Relaxed structures from a DFT study of the aqueous half-reaction [MoOF4(H2O)]⁻ + e⁻ ⇌ [MoF4(OH)2]²⁻

They can include metastable forms and fragments. Learned potentials proposed many of the starting structures.

A dissolved species (4 F, 2 H, 1 Mo and 2 O atoms, charge -2, triplet), relaxed in B3LYP-D4 in a continuum of water:
9
pbc="F F F"
Mo -0.15 -0.316 0.05
F 0.32 -2.097 -0.761
F -2.031 -0.919 -0.342
F -0.252 -1.162 1.894
F -0.029 0.565 -1.777
O -0.85 1.351 0.81
O 1.754 0.04 0.355
H -0.962 2.066 0.162
H 2.201 0.473 -0.391

A dissolved species (4 F, 2 H, 1 Mo and 2 O atoms, charge -2, triplet), relaxed in B3LYP-D4 in a continuum of water:
9
pbc="F F F"
Mo 0.124 0.272 -0.011
F -1.126 0.879 1.471
F 1.637 1.28 0.854
F 1.356 -0.375 -1.492
F -0.139 2.013 -0.987
O 0.599 -1.321 1.031
O -1.418 -0.486 -0.956
H 0.165 -1.369 1.899
H -1.197 -0.893 -1.81

A dissolved species (4 F, 2 H, 1 Mo and 2 O atoms, charge -2, triplet), relaxed in B3LYP-D4 in a continuum of water:
9
pbc="F F F"
Mo 0.168 0.063 -0.044
F -1.683 -0.613 0.446
F -0.589 1.868 -0.377
F 0.914 -1.746 0.291
F 2.018 0.74 -0.534
O 0.515 0.557 1.849
O -0.131 -0.413 -1.95
H -0.216 0.359 2.456
H -0.994 -0.815 -2.136

A dissolved species (4 F, 2 H, 1 Mo and 2 O atoms, charge -2, triplet), relaxed in B3LYP-D4 in a continuum of water:
9
pbc="F F F"
Mo -0.366 0.174 0.156
F -1.2 1.141 1.767
F -0.653 1.768 -0.966
F -2.201 -0.405 -0.409
F -0.295 -1.51 1.181
O 1.379 0.773 0.787
O 0.483 -0.748 -1.469
H 2.123 0.474 0.238
H 0.729 -1.666 -1.284

A dissolved species (4 F, 1 Mo and 1 O atoms, charge -2, singlet), relaxed in B3LYP-D4 in a continuum of water:
6
pbc="F F F"
Mo -0.188 -0.084 0.011
F -0.185 1.797 0.784
F 0.079 0.919 -1.738
F 1.137 -1.373 -0.835
F 0.896 -0.485 1.683
O -1.738 -0.776 0.095

A dissolved species (4 F, 2 H, 1 Mo and 2 O atoms, charge -2, singlet), relaxed in B3LYP-D4 in a continuum of water:
9
pbc="F F F"
Mo -0.402 0.262 0.509
F -1.106 0.141 2.418
F 0.694 -1.437 0.878
F -1.885 -1.097 -0.052
F 1.285 1.233 1.27
O -1.174 1.67 -0.11
O 0.613 0 -1.479
H 1.584 0.037 -1.468
H 0.39 -0.81 -1.967

A dissolved species with 12 outer waters (4 F, 26 H, 1 Mo and 14 O atoms, charge -2, triplet), relaxed in B3LYP-D4 in a continuum of water:
45
pbc="F F F"
Mo -0.352 -0.784 -0.707
F -0.011 -2.541 -1.653
F -2.282 -1.368 -0.75
F -0.121 -1.717 1.08
F -0.641 0.036 -2.541
O -0.841 0.903 0.125
O 1.588 -0.453 -0.652
H -0.569 1.704 -0.392
H 2.027 -0.165 -1.481
O 1.069 1.768 -3.534
H 0.374 1.123 -3.261
H 1.888 1.241 -3.43
O 0.237 3.102 -1.199
H 0.598 2.716 -2.029
H 1.036 3.289 -0.653
O -4.266 -0.412 0.797
H -3.525 -0.752 0.247
H -4.026 -0.639 1.727
O -6.545 -1.759 0.101
H -7.279 -1.177 0.347
H -5.73 -1.259 0.364
O 2.443 -2.844 -2.769
H 2.916 -2.891 -1.91
H 1.504 -2.765 -2.483
O -3.627 -1.073 3.412
H -2.636 -1.016 3.48
H -3.96 -0.404 4.029
O -0.1 1.52 2.613
H -0.387 2.418 2.836
H -0.463 1.334 1.701
O 3.277 -2.519 -0.078
H 4.148 -2.135 0.103
H 2.672 -1.741 -0.179
O 2.562 3.486 0.283
H 2.578 2.614 0.759
H 2.481 4.153 0.981
O -0.915 -0.966 3.502
H -0.674 -0.018 3.404
H -0.636 -1.338 2.631
O 2.44 1.043 1.492
H 2.152 0.482 0.73
H 1.613 1.21 1.995
O 3.078 -0.173 -3.094
H 4.012 -0.083 -2.853
H 2.895 -1.147 -3.089

A dissolved species with 12 outer waters (4 F, 26 H, 1 Mo and 14 O atoms, charge -2, triplet), relaxed in B3LYP-D4 in a continuum of water:
45
pbc="F F F"
Mo -0.103 -1.267 -0.133
F -0.001 -3.156 -0.839
F -2.079 -1.681 -0.157
F 0.013 -2.006 1.757
F -0.244 -0.537 -2.026
O -0.488 0.504 0.597
O 1.845 -1.162 -0.207
H -1.056 1.095 0.041
H 2.269 -0.888 -1.057
O 3.316 -3.278 0.744
H 3.84 -2.905 1.468
H 2.779 -2.517 0.414
O -1.631 -1.034 3.655
H -1.249 -0.127 3.654
H -1.1 -1.487 2.96
O 3.396 0.411 1.4
H 2.852 -0.233 0.882
H 4.297 0.302 1.06
O -0.471 1.435 3.14
H -0.478 1.135 2.193
H -1.073 2.192 3.168
O 3.153 -0.301 -2.514
H 4.026 0.031 -2.256
H 2.586 0.504 -2.588
O -0.292 3.724 -3.461
H 0.268 2.992 -3.103
H 0.253 4.135 -4.147
O 1.648 2.3 0.267
H 2.409 1.798 0.631
H 0.889 1.712 0.475
O 1.217 1.67 -2.4
H 1.424 1.954 -1.476
H 0.601 0.907 -2.285
O -4.153 -0.22 2.926
H -3.252 -0.555 3.174
H -4.268 0.587 3.45
O -4.026 0.121 0.171
H -4.12 0.093 1.152
H -3.352 -0.575 -0.007
O -2.322 2.034 -0.77
H -2.453 2.9 -0.356
H -3.038 1.455 -0.403
O -0.775 -3.777 -3.333
H -0.573 -4.717 -3.447
H -0.486 -3.569 -2.415
